Relaxed structures from a DFT study of SiC (P63mc); 4H polytype

They can include metastable forms, forms that only their symmetry keeps from distorting, and reference structures, such as a clean host or a free molecule. Many lattices were held, and may come from another functional.

The perfect crystal (SiC), relaxed in PBEsol with the lattice free:
{"group": "P6_3mc", "cell": {"a": 3.079, "c": 10.08}, "sites": [["C", "2a", 0, 0, 0.1874], ["C", "2b", "1/3", "2/3", 0.4381], ["Si", "2a", 0, 0, 0.5], ["Si", "2b", "1/3", "2/3", 0.25]]}
